Relaxed structures from a DFT study of Y in place of Al at the 180° domain wall on (10-10) in wurtzite AlN

They can include metastable forms and reference structures, such as a clean host or a free molecule. Learned potentials proposed many of the starting structures, and made any amorphous part.

The defect with the wall at one place (Al215N216Y), relaxed in r2SCAN+rVV10:
432
Lattice="14.9181 0 0 0 12.4148 0 -0.0006 1.5534 24.2525" pbc="T T T"
N 2.713 2.243 0.938
Al 4.632 2.243 0.944
N 7.684 2.243 0.937
Al 9.604 2.243 0.943
N 12.657 2.243 0.939
Al 14.577 2.243 0.944
N 2.714 5.347 0.936
Al 4.633 5.347 0.942
N 7.684 5.347 0.936
Al 9.603 5.347 0.942
N 12.656 5.347 0.937
Al 14.576 5.347 0.94
N 2.713 8.45 0.937
Al 4.632 8.45 0.943
N 7.684 8.45 0.937
Al 14.577 8.45 0.943
Al 9.604 8.45 0.942
N 12.657 8.45 0.938
N 2.713 11.554 0.938
Al 4.632 11.554 0.943
N 7.684 11.554 0.937
Al 9.604 11.554 0.943
N 12.657 11.554 0.939
Al 14.577 11.554 0.943
N 0.243 0.691 1.807
Al 2.13 0.691 1.798
N 5.215 0.691 1.809
Al 7.102 0.691 1.798
N 10.188 0.691 1.809
Al 12.075 0.691 1.8
N 0.243 3.797 1.804
Al 2.131 3.796 1.797
N 5.216 3.795 1.809
Al 7.102 3.795 1.798
N 10.186 3.795 1.809
Al 12.073 3.795 1.797
N 0.243 6.896 1.804
Al 2.131 6.897 1.797
N 5.216 6.898 1.809
Al 7.102 6.898 1.798
N 10.187 6.898 1.809
Al 12.074 6.898 1.797
N 0.243 10.001 1.806
Al 2.13 10.002 1.798
N 5.215 10.002 1.809
Al 7.102 10.002 1.798
N 10.188 10.002 1.809
Al 12.075 10.002 1.799
N 2.722 0.692 3.596
Al 4.618 0.692 3.604
N 7.695 0.692 3.596
Al 9.591 0.692 3.603
N 12.667 0.692 3.599
Al 14.564 0.692 3.601
N 2.723 3.797 3.595
Al 4.618 3.796 3.604
N 7.694 3.796 3.596
Al 9.589 3.796 3.603
N 12.666 3.797 3.595
Al 14.562 3.8 3.596
N 2.723 6.896 3.595
Al 4.618 6.897 3.604
N 7.694 6.897 3.596
Al 9.589 6.897 3.603
N 12.666 6.897 3.595
Al 14.562 6.894 3.596
N 2.722 10.001 3.596
Al 4.618 10.002 3.604
N 7.695 10.001 3.596
Al 9.591 10.002 3.603
N 12.667 10.002 3.599
Al 14.564 10.001 3.6
Al 2.133 2.246 4.481
N 5.21 2.244 4.489
Al 7.104 2.245 4.482
N 10.179 2.245 4.49
Al 12.075 2.245 4.482
N 0.237 2.252 4.474
N 0.235 5.347 4.491
Al 2.132 5.347 4.485
N 5.208 5.347 4.494
Al 7.104 5.347 4.486
N 10.18 5.347 4.494
Al 12.076 5.347 4.485
N 0.237 8.441 4.475
Al 2.133 8.447 4.481
N 5.21 8.449 4.489
Al 7.104 8.449 4.482
N 10.179 8.448 4.49
Al 12.075 8.448 4.482
N 0.235 11.554 4.483
Al 2.131 11.554 4.482
N 5.21 11.554 4.489
Al 7.104 11.554 4.48
N 10.182 11.554 4.489
Al 12.079 11.554 4.487
Al 4.624 2.247 6.289
N 7.699 2.249 6.278
Al 9.584 2.249 6.287
N 12.671 2.246 6.276
N 2.739 2.251 6.274
Al 14.561 2.256 6.265
N 2.727 5.347 6.282
Al 4.614 5.347 6.292
N 7.701 5.347 6.282
Al 9.588 5.347 6.293
N 12.674 5.347 6.28
Al 14.562 5.347 6.29
N 2.739 8.443 6.274
Al 4.624 8.447 6.289
N 7.699 8.444 6.278
Al 9.584 8.445 6.287
N 12.671 8.448 6.276
Al 14.561 8.437 6.265
N 2.744 11.554 6.273
Al 4.63 11.554 6.29
N 7.697 11.554 6.274
Al 9.581 11.554 6.282
N 12.671 11.554 6.29
Al 14.563 11.554 6.285
N 0.252 0.714 7.088
Al 2.163 0.695 7.13
Al 7.128 0.694 7.143
N 10.152 0.692 7.145
Al 12.072 0.698 7.143
Al 2.146 3.794 7.149
Al 12.09 3.796 7.149
Al 2.146 6.9 7.149
Al 12.09 6.897 7.149
N 0.252 9.98 7.088
Al 2.163 9.999 7.13
Al 7.128 10 7.143
N 10.152 10.002 7.145
Al 12.072 9.995 7.143
N 5.208 0.695 7.152
N 0.225 3.795 7.153
N 5.197 3.797 7.157
Al 7.116 3.798 7.15
N 10.17 3.796 7.156
N 0.225 6.899 7.153
N 5.197 6.896 7.157
Al 7.116 6.896 7.15
N 10.17 6.898 7.156
N 5.208 9.998 7.152
Al 0.307 0.716 8.947
Al 0.308 9.978 8.947
N 2.237 0.688 9.019
Al 5.321 0.699 9.028
N 7.238 0.695 9.023
Al 10.238 0.703 9.026
N 12.142 0.719 9.019
Al 0.319 3.794 9.032
N 2.24 3.792 9.03
Al 5.293 3.796 9.034
N 7.21 3.798 9.029
Al 10.269 3.799 9.034
N 12.189 3.8 9.027
Al 0.319 6.9 9.032
N 2.24 6.902 9.03
Al 5.293 6.898 9.034
N 7.21 6.896 9.029
Al 10.269 6.895 9.034
N 12.189 6.894 9.027
N 2.237 10.006 9.019
Al 5.321 9.995 9.028
N 7.238 9.999 9.023
Al 10.238 9.991 9.026
N 12.142 9.975 9.019
N 14.55 11.554 9.595
Al 12.713 11.554 9.811
Al 2.823 2.237 9.893
N 4.717 2.24 9.906
Al 12.754 2.246 9.897
N 14.653 2.233 9.908
Al 7.797 2.252 9.893
N 9.675 2.254 9.903
Al 2.822 5.347 9.892
N 4.709 5.347 9.904
Al 7.794 5.347 9.895
N 9.682 5.347 9.905
Al 12.768 5.347 9.897
N 14.659 5.347 9.903
Al 7.797 8.442 9.893
N 9.675 8.44 9.903
Al 12.754 8.448 9.897
Al 2.823 8.457 9.893
N 4.717 8.454 9.906
N 14.653 8.461 9.908
Al 2.884 11.554 9.86
N 4.761 11.554 9.876
Al 7.8 11.554 9.901
N 9.696 11.554 9.911
N 2.233 2.242 11.696
N 7.22 2.247 11.694
Al 0.332 2.308 11.719
Al 5.329 2.253 11.7
Al 10.264 2.255 11.697
N 12.148 2.269 11.688
Al 0.344 5.347 11.697
N 2.239 5.347 11.692
Al 5.308 5.347 11.699
N 7.202 5.347 11.694
Al 10.278 5.347 11.702
N 12.169 5.347 11.692
Al 0.332 8.386 11.72
Al 5.329 8.442 11.7
N 7.221 8.448 11.694
Al 10.264 8.439 11.697
N 12.148 8.425 11.688
N 2.233 8.452 11.696
Y 0.261 11.555 11.674
N 2.461 11.554 11.69
Al 5.292 11.555 11.7
N 7.203 11.555 11.695
Al 10.318 11.555 11.7
N 12.264 11.555 11.693
Al 2.824 3.797 12.592
N 4.722 3.797 12.593
Al 7.791 3.8 12.594
N 9.684 3.801 12.599
Al 12.761 3.806 12.594
N 14.659 3.839 12.602
Al 2.824 6.897 12.592
N 4.722 6.897 12.593
Al 7.791 6.895 12.594
N 9.684 6.894 12.599
Al 12.761 6.888 12.594
N 14.659 6.855 12.602
Al 12.719 9.941 12.631
Al 2.881 9.982 12.604
N 4.765 9.981 12.606
Al 7.797 10.008 12.589
N 9.707 10.008 12.591
Al 2.881 13.127 12.604
N 4.765 13.129 12.606
Al 7.797 13.102 12.589
N 9.707 13.101 12.591
Al 12.719 13.168 12.631
N 14.574 0.918 12.731
N 14.574 9.776 12.731
Al 0.329 3.803 14.398
N 2.231 3.795 14.386
Al 5.307 3.797 14.388
N 7.202 3.797 14.387
Al 10.279 3.797 14.39
N 12.177 3.796 14.39
Al 0.329 6.891 14.398
N 2.231 6.899 14.386
Al 5.307 6.898 14.388
N 7.202 6.897 14.387
Al 10.279 6.897 14.39
N 12.177 6.898 14.39
Al 0.329 9.953 14.445
N 2.234 9.999 14.386
Al 5.327 9.998 14.396
N 7.221 10.002 14.39
Al 10.263 10.001 14.401
N 12.15 9.998 14.418
N 2.234 13.111 14.386
Al 5.327 13.111 14.396
N 7.221 13.108 14.39
Al 10.263 13.108 14.401
N 12.15 13.112 14.418
Al 0.329 13.157 14.445
Al 2.823 2.248 15.288
N 4.721 2.245 15.287
Al 7.794 2.249 15.286
N 9.687 2.251 15.289
Al 12.763 2.251 15.3
N 14.66 2.277 15.338
Al 2.818 5.347 15.284
N 4.716 5.347 15.284
Al 7.793 5.347 15.284
N 9.691 5.347 15.287
Al 12.767 5.347 15.289
N 14.663 5.347 15.299
Al 2.823 8.447 15.288
N 4.721 8.449 15.287
Al 7.794 8.446 15.286
N 9.687 8.444 15.289
Al 12.763 8.444 15.3
N 14.66 8.418 15.338
Al 2.823 11.555 15.28
N 4.725 11.555 15.28
Al 7.795 11.555 15.289
N 9.685 11.555 15.293
Al 12.757 11.555 15.289
N 14.663 11.555 15.281
N 2.236 2.246 17.082
Al 5.307 2.245 17.079
N 7.204 2.244 17.078
Al 10.278 2.246 17.081
N 12.173 2.247 17.089
Al 0.338 2.257 17.107
Al 0.333 5.347 17.088
N 2.232 5.347 17.078
Al 5.307 5.347 17.076
N 7.204 5.347 17.075
Al 10.279 5.347 17.079
N 12.177 5.347 17.081
Al 0.338 8.438 17.107
N 2.236 8.449 17.082
Al 5.307 8.45 17.079
Al 10.277 8.449 17.081
N 12.173 8.447 17.089
N 7.204 8.45 17.077
Al 0.333 11.555 17.081
N 2.233 11.555 17.073
Al 5.306 11.555 17.076
N 7.202 11.555 17.078
Al 10.281 11.555 17.081
N 12.179 11.555 17.084
Al 2.823 3.798 17.975
N 4.72 3.797 17.973
Al 7.793 3.797 17.972
N 9.689 3.797 17.975
Al 12.766 3.798 17.98
N 14.663 3.803 17.994
Al 2.823 6.897 17.975
N 4.72 6.898 17.973
Al 7.793 6.898 17.972
N 9.689 6.898 17.975
Al 12.766 6.897 17.98
N 14.663 6.891 17.994
Al 2.822 10.004 17.972
N 4.719 10.003 17.971
Al 7.793 10.003 17.971
N 9.69 10.003 17.973
Al 12.766 10.002 17.976
N 14.665 10.003 17.979
Al 2.822 13.106 17.972
N 4.719 13.106 17.971
Al 7.793 13.107 17.971
N 9.69 13.107 17.973
Al 12.766 13.108 17.976
N 14.665 13.107 17.979
Al 0.335 3.799 19.778
N 2.234 3.797 19.767
Al 5.307 3.796 19.766
N 7.205 3.796 19.764
Al 10.278 3.796 19.767
N 12.176 3.797 19.77
Al 0.335 6.896 19.778
N 2.234 6.899 19.767
Al 5.307 6.899 19.766
N 7.205 6.899 19.764
Al 10.278 6.899 19.767
N 12.176 6.898 19.77
Al 0.334 10.004 19.77
N 2.233 10.004 19.764
Al 5.306 10.004 19.764
N 7.205 10.003 19.763
Al 10.279 10.003 19.766
N 12.177 10.003 19.767
Al 0.334 13.106 19.771
N 2.233 13.106 19.764
Al 5.306 13.107 19.765
N 7.205 13.107 19.763
Al 10.279 13.107 19.766
N 12.177 13.107 19.767
Al 2.825 2.244 20.654
N 4.72 2.244 20.658
Al 7.797 2.244 20.652
N 9.691 2.244 20.659
Al 12.769 2.244 20.656
N 14.665 2.243 20.663
Al 2.826 5.348 20.656
N 4.72 5.348 20.659
Al 7.796 5.348 20.653
N 9.69 5.348 20.66
Al 12.769 5.347 20.659
N 14.664 5.347 20.67
Al 2.825 8.452 20.653
N 4.72 8.452 20.657
Al 7.797 8.451 20.652
N 9.691 8.451 20.659
Al 12.769 8.451 20.655
N 14.665 8.452 20.662
Al 2.825 11.555 20.654
N 4.719 11.555 20.658
Al 7.797 11.555 20.652
N 9.691 11.555 20.658
Al 12.769 11.555 20.655
N 14.664 11.555 20.662
N 2.226 2.244 22.447
N 7.198 2.244 22.446
N 12.171 2.244 22.449
N 2.227 5.348 22.449
N 7.198 5.348 22.446
N 2.226 8.452 22.446
N 7.199 8.452 22.445
N 12.17 8.452 22.448
N 2.226 11.555 22.447
N 7.199 11.555 22.445
N 12.17 11.555 22.448
Al 0.339 2.244 22.459
Al 5.311 2.244 22.456
Al 10.283 2.244 22.456
Al 0.339 5.348 22.463
Al 5.312 5.348 22.457
Al 10.282 5.348 22.457
N 12.169 5.347 22.45
Al 0.338 8.452 22.458
Al 5.311 8.452 22.455
Al 10.283 8.452 22.456
Al 0.338 11.555 22.459
Al 5.311 11.555 22.456
Al 10.283 11.555 22.456
Al 2.811 3.796 23.314
N 4.73 3.796 23.318
Al 7.782 3.796 23.312
N 9.701 3.796 23.319
Al 12.754 3.796 23.315
N 14.674 3.795 23.321
Al 2.811 6.9 23.312
N 4.73 6.9 23.317
Al 7.782 6.9 23.312
N 9.701 6.9 23.318
Al 12.754 6.9 23.313
N 14.673 6.901 23.318
Al 2.811 10.004 23.313
N 4.73 10.004 23.318
Al 7.782 10.003 23.312
N 9.701 10.004 23.318
Al 12.754 10.004 23.313
N 14.674 10.004 23.319
Al 2.81 13.107 23.313
N 4.73 13.107 23.318
Al 7.782 13.107 23.312
N 9.701 13.107 23.318
Al 12.755 13.107 23.314
N 14.674 13.107 23.319

The defect with the wall at one place (Al215N216Y), relaxed in r2SCAN+rVV10:
432
Lattice="14.9181 0 0 0 12.4148 0 -0.0006 1.5534 24.2525" pbc="T T T"
N 2.714 2.243 0.936
Al 4.634 2.243 0.943
N 7.685 2.243 0.939
Al 9.604 2.242 0.944
N 12.657 2.243 0.939
Al 14.578 2.243 0.941
N 2.715 5.347 0.934
Al 4.634 5.347 0.941
N 7.685 5.346 0.939
Al 9.603 5.347 0.944
N 12.657 5.347 0.937
Al 14.577 5.347 0.937
N 2.714 8.45 0.935
Al 4.634 8.45 0.942
N 12.657 8.45 0.938
Al 14.578 8.449 0.94
N 7.685 8.45 0.939
Al 9.604 8.45 0.944
N 2.714 11.554 0.936
Al 4.634 11.554 0.942
N 7.685 11.554 0.939
Al 9.605 11.554 0.944
N 12.658 11.554 0.939
Al 14.578 11.554 0.941
N 0.245 0.692 1.803
Al 2.132 0.691 1.796
N 5.218 0.691 1.809
Al 7.104 0.691 1.801
N 10.189 0.691 1.811
Al 12.076 0.691 1.8
N 0.245 3.798 1.801
Al 2.133 3.796 1.795
N 5.218 3.795 1.809
Al 7.104 3.795 1.801
N 10.187 3.795 1.811
Al 12.074 3.796 1.798
N 0.245 6.895 1.801
Al 2.133 6.897 1.795
N 5.218 6.898 1.809
Al 7.104 6.898 1.801
N 10.187 6.898 1.811
Al 12.074 6.898 1.798
N 0.245 10.001 1.802
Al 2.132 10.001 1.796
N 5.217 10.002 1.809
Al 7.104 10.002 1.801
N 10.189 10.002 1.811
Al 12.076 10.002 1.799
N 2.726 0.693 3.593
Al 4.621 0.692 3.603
N 7.698 0.691 3.599
Al 9.592 0.691 3.604
N 12.67 0.692 3.597
Al 14.566 0.694 3.594
N 2.727 3.798 3.591
Al 4.621 3.796 3.602
N 7.697 3.795 3.599
Al 9.591 3.795 3.605
N 12.667 3.797 3.595
Al 14.563 3.801 3.59
N 2.727 6.895 3.591
Al 4.621 6.897 3.602
N 7.697 6.898 3.599
Al 9.591 6.898 3.605
N 12.667 6.896 3.594
Al 14.563 6.892 3.59
N 2.726 10 3.593
Al 4.621 10.001 3.603
N 7.698 10.002 3.599
Al 9.592 10.002 3.604
N 12.67 10.001 3.597
Al 14.566 9.999 3.594
Al 2.139 2.248 4.48
N 5.214 2.244 4.49
Al 7.112 2.243 4.492
N 10.182 2.243 4.494
Al 12.079 2.245 4.485
N 0.24 2.254 4.467
N 0.238 5.347 4.489
Al 2.138 5.347 4.487
N 5.212 5.347 4.494
Al 7.109 5.347 4.492
N 10.183 5.347 4.494
Al 12.081 5.347 4.49
N 0.24 8.439 4.467
Al 2.139 8.445 4.48
N 5.214 8.449 4.49
Al 12.079 8.448 4.486
Al 7.112 8.45 4.492
N 10.182 8.45 4.494
N 0.24 11.554 4.471
Al 2.139 11.554 4.482
N 5.213 11.554 4.491
Al 7.111 11.554 4.491
N 10.186 11.554 4.494
Al 12.085 11.554 4.488
Al 4.628 2.245 6.283
N 7.701 2.244 6.287
Al 9.598 2.243 6.289
N 12.666 2.25 6.278
N 2.732 2.252 6.27
Al 14.566 2.265 6.251
N 2.725 5.347 6.282
Al 4.623 5.347 6.287
N 7.698 5.347 6.286
Al 9.595 5.347 6.287
N 12.67 5.347 6.284
Al 14.569 5.347 6.284
N 2.732 8.441 6.27
Al 4.628 8.448 6.283
N 7.701 8.45 6.287
N 12.666 8.444 6.278
Al 14.566 8.428 6.251
Al 9.598 8.45 6.289
N 2.729 11.554 6.276
Al 4.628 11.554 6.285
N 7.703 11.554 6.284
Al 9.599 11.554 6.286
N 12.675 11.554 6.283
Al 14.578 11.554 6.262
N 0.245 0.723 7.103
N 0.245 9.971 7.103
Al 2.139 0.701 7.151
N 5.221 0.693 7.173
Al 7.113 0.69 7.175
N 10.186 0.689 7.184
Al 12.081 0.694 7.166
N 0.238 3.797 7.177
Al 2.136 3.794 7.171
N 5.212 3.795 7.181
Al 7.106 3.795 7.176
N 10.183 3.796 7.182
Al 12.078 3.797 7.176
N 0.238 6.897 7.177
Al 2.136 6.899 7.171
N 5.212 6.898 7.181
Al 7.106 6.898 7.176
N 10.183 6.897 7.182
Al 12.078 6.896 7.176
Al 2.139 9.993 7.152
N 5.221 10 7.173
Al 7.113 10.003 7.175
N 10.186 10.005 7.184
Al 12.081 9.999 7.166
N 2.754 0.716 8.939
Al 14.58 0.721 8.882
N 2.754 9.978 8.939
Al 14.58 9.973 8.882
Al 4.633 0.7 8.971
N 7.711 0.685 8.973
Al 9.598 0.687 8.984
N 12.686 0.701 8.962
N 2.732 3.794 8.967
Al 4.621 3.793 8.98
N 7.703 3.796 8.97
Al 9.588 3.797 8.978
N 12.675 3.797 8.972
Al 14.565 3.796 8.978
N 2.732 6.9 8.967
Al 4.621 6.9 8.98
N 7.703 6.897 8.97
Al 9.588 6.896 8.978
N 12.675 6.897 8.972
Al 14.565 6.898 8.978
Al 4.633 9.993 8.971
N 7.711 10.008 8.973
Al 9.598 10.007 8.984
N 12.686 9.993 8.962
N 0.31 11.554 9.543
N 0.225 2.234 9.847
Al 2.15 2.24 9.836
N 5.213 2.246 9.847
Al 7.13 2.242 9.84
N 10.163 2.243 9.84
Al 12.086 2.248 9.842
N 0.234 5.347 9.841
Al 2.156 5.347 9.835
N 5.197 5.347 9.845
Al 7.117 5.347 9.84
N 10.167 5.347 9.846
Al 12.086 5.347 9.845
N 5.213 8.448 9.847
Al 12.086 8.446 9.842
N 0.225 8.459 9.847
Al 2.15 8.454 9.836
Al 7.13 8.451 9.84
N 10.163 8.451 9.84
Al 2.199 11.554 9.772
N 5.2 11.554 9.833
Al 7.113 11.554 9.843
Al 12.114 11.554 9.822
N 10.208 11.554 9.863
Al 5.309 2.246 11.726
N 7.232 2.241 11.72
Al 0.324 2.319 11.743
N 2.242 2.252 11.716
Al 10.243 2.257 11.72
N 12.148 2.276 11.718
Al 0.338 5.347 11.721
N 2.257 5.347 11.714
Al 5.294 5.347 11.723
N 7.212 5.347 11.719
Al 10.258 5.347 11.727
N 12.171 5.347 11.722
Al 0.324 8.375 11.743
N 2.242 8.443 11.716
Al 5.309 8.449 11.726
Al 10.243 8.437 11.72
N 12.148 8.419 11.718
N 7.232 8.453 11.72
Y 0.084 11.555 11.687
N 2.36 11.555 11.652
Al 5.266 11.554 11.717
N 7.206 11.555 11.72
Al 10.313 11.555 11.737
N 12.309 11.555 11.736
Al 2.831 3.797 12.586
N 4.718 3.795 12.595
Al 7.79 3.799 12.59
N 9.672 3.8 12.602
Al 12.766 3.811 12.591
N 14.651 3.847 12.605
N 14.651 6.848 12.605
Al 2.831 6.897 12.587
N 4.718 6.899 12.596
Al 7.79 6.895 12.59
N 9.672 6.894 12.602
Al 12.766 6.884 12.591
Al 2.838 10 12.571
N 4.725 9.991 12.6
Al 7.8 10.011 12.584
N 9.704 10.01 12.598
Al 2.838 13.109 12.571
N 4.725 13.118 12.6
Al 7.8 13.098 12.583
N 9.704 13.099 12.598
Al 12.71 9.912 12.656
Al 12.71 13.197 12.656
N 14.559 0.953 12.752
N 14.559 9.741 12.752
Al 0.328 3.804 14.403
N 2.229 3.795 14.384
Al 5.306 3.797 14.393
N 7.198 3.798 14.388
Al 10.277 3.797 14.395
N 12.174 3.796 14.392
Al 0.328 6.891 14.403
N 2.229 6.899 14.384
Al 5.306 6.898 14.393
N 7.198 6.897 14.388
Al 10.277 6.898 14.395
N 12.174 6.898 14.392
N 2.227 10.001 14.378
Al 5.313 10.001 14.39
N 7.21 10.002 14.385
Al 10.255 10 14.414
N 12.138 9.995 14.434
N 2.227 13.108 14.378
Al 5.313 13.109 14.39
N 7.21 13.108 14.385
Al 10.255 13.109 14.414
N 12.138 13.114 14.434
Al 0.329 9.948 14.452
Al 0.329 13.161 14.452
Al 2.818 2.245 15.281
N 4.717 2.244 15.284
Al 7.783 2.248 15.284
N 9.678 2.252 15.291
Al 12.76 2.256 15.308
N 14.657 2.28 15.346
Al 2.813 5.347 15.282
N 4.712 5.347 15.283
Al 7.789 5.347 15.283
N 9.687 5.347 15.287
Al 12.763 5.347 15.291
N 14.659 5.347 15.301
Al 2.818 8.45 15.281
Al 7.783 8.447 15.284
N 9.678 8.442 15.291
Al 12.76 8.439 15.308
N 14.657 8.414 15.346
N 4.717 8.451 15.284
Al 2.814 11.555 15.273
N 4.717 11.555 15.278
Al 7.781 11.555 15.287
N 9.673 11.555 15.296
Al 12.75 11.555 15.296
N 14.655 11.555 15.278
N 2.234 2.245 17.079
Al 5.302 2.244 17.078
N 7.198 2.244 17.077
Al 10.272 2.247 17.084
N 12.167 2.249 17.095
Al 0.336 2.258 17.111
Al 0.33 5.347 17.09
N 2.229 5.347 17.078
Al 5.303 5.347 17.076
N 7.2 5.347 17.075
Al 10.275 5.347 17.081
N 12.173 5.347 17.083
Al 0.336 8.437 17.111
N 2.234 8.45 17.079
Al 10.272 8.448 17.084
N 12.167 8.446 17.095
Al 5.302 8.451 17.078
N 7.198 8.451 17.077
Al 0.328 11.555 17.081
N 2.227 11.555 17.07
Al 5.3 11.555 17.075
N 7.196 11.555 17.078
Al 10.274 11.555 17.085
N 12.173 11.555 17.089
Al 2.821 3.797 17.973
N 4.717 3.797 17.972
Al 7.788 3.796 17.972
N 9.685 3.798 17.976
Al 12.763 3.799 17.983
N 14.66 3.804 17.996
Al 2.821 6.898 17.973
N 4.717 6.898 17.972
Al 7.788 6.899 17.971
N 9.685 6.897 17.976
Al 12.763 6.896 17.983
N 14.66 6.891 17.996
Al 2.818 10.004 17.969
N 4.714 10.004 17.97
Al 7.788 10.003 17.971
N 9.685 10.002 17.975
Al 12.762 10.001 17.979
N 14.661 10.003 17.979
Al 2.818 13.106 17.97
N 4.714 13.106 17.971
Al 7.788 13.107 17.971
N 9.685 13.107 17.975
Al 12.762 13.109 17.979
N 14.661 13.107 17.979
Al 0.333 3.799 19.78
N 2.232 3.796 19.766
Al 5.304 3.796 19.765
N 7.202 3.796 19.764
Al 10.275 3.797 19.769
N 12.173 3.797 19.773
Al 0.333 6.896 19.779
N 2.232 6.899 19.766
Al 5.304 6.899 19.765
N 7.202 6.899 19.764
Al 10.275 6.898 19.769
N 12.173 6.898 19.773
Al 0.331 10.005 19.77
N 2.23 10.004 19.763
Al 5.303 10.004 19.763
N 7.202 10.003 19.764
Al 10.275 10.003 19.767
N 12.174 10.003 19.769
Al 0.331 13.106 19.771
N 2.23 13.106 19.763
Al 5.303 13.107 19.764
N 7.202 13.107 19.764
Al 10.275 13.107 19.768
N 12.174 13.107 19.77
Al 2.823 2.243 20.653
N 4.718 2.243 20.657
Al 7.794 2.244 20.653
N 9.688 2.244 20.66
Al 12.767 2.244 20.657
N 14.663 2.243 20.663
Al 2.825 5.348 20.655
N 4.719 5.348 20.658
Al 7.794 5.348 20.654
N 9.688 5.348 20.662
Al 12.767 5.347 20.66
N 14.662 5.348 20.671
Al 2.824 8.452 20.652
N 4.718 8.452 20.657
Al 7.794 8.451 20.653
N 9.688 8.451 20.66
Al 12.767 8.451 20.656
N 14.663 8.452 20.662
Al 2.823 11.555 20.652
N 4.717 11.555 20.657
Al 7.794 11.555 20.652
N 9.689 11.555 20.659
Al 12.767 11.555 20.656
N 14.662 11.555 20.662
N 2.226 2.244 22.446
N 7.198 2.244 22.447
N 12.169 2.244 22.45
N 2.226 5.348 22.448
N 7.198 5.348 22.447
N 2.226 8.452 22.445
N 7.198 8.452 22.446
N 12.168 8.452 22.448
N 2.225 11.555 22.446
N 7.198 11.555 22.446
N 12.169 11.555 22.449
Al 0.338 2.243 22.459
Al 5.311 2.244 22.455
Al 10.282 2.244 22.457
Al 0.339 5.348 22.462
Al 5.311 5.348 22.456
Al 10.281 5.348 22.458
N 12.168 5.347 22.451
Al 0.338 8.452 22.457
Al 5.311 8.452 22.454
Al 10.281 8.452 22.457
Al 0.338 11.555 22.458
Al 5.311 11.555 22.455
Al 10.281 11.555 22.457
Al 2.811 3.796 23.312
N 4.73 3.796 23.317
Al 7.781 3.796 23.314
N 9.7 3.796 23.32
Al 12.753 3.796 23.315
N 14.673 3.795 23.319
Al 2.812 6.9 23.311
N 4.731 6.9 23.316
Al 7.781 6.9 23.314
N 9.7 6.9 23.32
Al 12.752 6.9 23.313
N 14.672 6.901 23.316
Al 2.811 10.004 23.311
N 4.73 10.004 23.317
Al 7.781 10.004 23.313
N 9.701 10.004 23.319
Al 12.753 10.003 23.313
N 14.673 10.003 23.317
Al 2.811 13.107 23.312
N 4.73 13.107 23.317
Al 7.781 13.107 23.314
N 9.701 13.107 23.319
Al 12.754 13.107 23.314
N 14.673 13.106 23.318
